Relaxed surfaces of Zn2AsN3 (Cmc21)

Miller indices refer to the conventional cell with roughly a = 9.6 Å, b = 5.6 Å, c = 5.2 Å. A slab's termination, or an adsorbate's site, needn't be the most stable one. Unless it was free, the lattice is the bulk crystal's, which may come from another functional.

A (100) slab (6 As, 18 N and 12 Zn atoms), relaxed in r2SCAN:
36
Lattice="5.1535 0 0 0 5.5744 0 0 0 26.7505" pbc="T T F"
N 4.563 1.041 7.064
N 1.986 4.533 7.064
Zn 2.666 0.763 7.213
Zn 0.089 4.811 7.213
As 5.054 1.86 8.534
As 2.477 3.715 8.534
N 1.767 2.008 8.557
N 4.344 3.567 8.557
N 4.579 1.047 10.043
N 2.002 4.528 10.043
Zn 2.57 0.879 10.201
Zn 5.147 4.695 10.201
Zn 5.147 1.902 11.759
Zn 2.57 3.673 11.759
N 2.002 1.754 11.904
N 4.578 3.82 11.904
N 4.361 0.782 13.375
As 2.5 0.923 13.375
As 5.076 4.651 13.375
N 1.785 4.793 13.375
N 2.002 1.754 14.846
N 4.578 3.82 14.846
Zn 5.147 1.902 14.991
Zn 2.57 3.673 14.991
Zn 2.57 0.879 16.549
Zn 5.147 4.695 16.549
N 4.579 1.047 16.707
N 2.002 4.528 16.707
As 5.054 1.86 18.217
N 1.767 2.008 18.193
N 4.344 3.567 18.193
As 2.477 3.715 18.217
Zn 2.666 0.763 19.538
Zn 0.089 4.811 19.538
N 4.563 1.041 19.686
N 1.986 4.533 19.686

A (010) slab (8 As, 24 N and 16 Zn atoms), relaxed in r2SCAN:
48
Lattice="5.1535 0 0 0 9.5945 0 0 0 23.5325" pbc="T T F"
N 1.816 0 7.084
N 2.013 3.325 7.191
N 2.013 6.27 7.191
As 0.159 0 7.409
Zn 0.124 3.166 7.382
Zn 0.124 6.429 7.382
N 4.532 1.471 7.954
Zn 2.564 1.617 7.965
As 2.473 4.797 7.982
Zn 2.564 7.978 7.965
N 4.532 8.123 7.954
N 4.359 4.797 8.193
N 1.771 4.797 9.779
As 5.078 4.797 9.936
N 1.977 1.476 9.987
Zn 5.13 1.618 9.951
Zn 5.13 7.977 9.951
N 1.977 8.118 9.987
N 4.543 3.33 10.748
N 4.543 6.265 10.748
As 2.464 0 10.808
Zn 2.533 3.195 10.844
Zn 2.533 6.399 10.844
N 4.333 0 10.989
N 1.756 0 12.544
As 5.041 0 12.724
Zn 5.11 3.195 12.689
Zn 5.11 6.399 12.689
N 1.966 3.33 12.784
N 1.966 6.265 12.784
N 4.554 1.476 13.546
N 4.554 8.118 13.546
Zn 2.554 1.618 13.581
As 2.501 4.797 13.597
Zn 2.554 7.977 13.581
N 4.348 4.797 13.754
N 1.782 4.797 15.34
N 1.955 1.471 15.579
Zn 5.141 1.617 15.568
As 5.05 4.797 15.551
Zn 5.141 7.978 15.568
N 1.955 8.123 15.579
As 2.736 0 16.123
Zn 2.701 3.166 16.15
Zn 2.701 6.429 16.15
N 4.59 3.325 16.342
N 4.59 6.27 16.342
N 4.393 0 16.449

A (001) slab (4 As, 12 N and 8 Zn atoms), relaxed in r2SCAN with the first 12 atoms held:
24
Lattice="5.5482 0 0 -2.7478 4.82 0 0 0 22.4574" pbc="T T F"
N 1.791 3.083 9.547
N 1.79 0.151 9.766
N -0.756 1.63 9.766
Zn 3.711 0.038 10.334
As 0.934 1.608 10.261
Zn -1.805 3.243 10.334
N 1.009 1.737 12.123
N 3.556 3.19 12.343
N 1.01 4.669 12.343
As 1.866 3.212 12.838
Zn 4.605 1.577 12.911
Zn -0.91 4.782 12.911
N 0.984 1.694 7.154
N 3.561 3.184 7.306
N 1.002 4.671 7.306
Zn 4.633 1.567 7.594
Zn -0.933 4.801 7.594
As 1.833 3.156 7.676
N 1.797 3.093 14.696
N 1.77 0.168 14.975
N -0.731 1.621 14.975
Zn 3.693 0.064 15.155
Zn -1.773 3.24 15.155
As 0.961 1.654 15.706

A (110) slab (6 As, 18 N and 12 Zn atoms), relaxed in r2SCAN:
36
Lattice="5.1535 0 0 0 5.5482 0 0 0 27.0541" pbc="T T F"
N 4.574 1.909 7.033
N 1.789 3.71 7.047
Zn 2.687 2.013 7.284
As 0.131 3.451 7.351
Zn 0.015 0.828 8.619
N 4.541 4.513 8.553
Zn 2.56 4.599 8.673
N 1.998 0.958 8.845
As 2.48 1.815 10.315
N 1.984 3.507 10.337
Zn 5.131 3.681 10.33
N 4.345 1.73 10.431
N 1.762 0.95 11.785
As 5.053 0.885 11.914
Zn 2.545 4.549 11.948
N 4.553 4.743 11.909
N 4.558 1.74 13.372
Zn 5.126 3.659 13.5
Zn 2.549 1.783 13.555
N 1.981 3.703 13.682
N 1.976 0.7 15.145
Zn 5.122 0.894 15.106
As 2.476 4.558 15.14
N 4.338 4.493 15.269
N 1.768 3.713 16.623
Zn 2.555 1.761 16.724
N 4.561 1.936 16.718
As 5.057 3.627 16.739
N 4.574 4.485 18.209
Zn 5.136 0.844 18.381
Zn 2.592 4.615 18.435
N 1.964 0.93 18.501
As 2.707 1.992 19.703
Zn 0.11 3.43 19.77
N 4.365 1.733 20.007
N 1.998 3.534 20.021
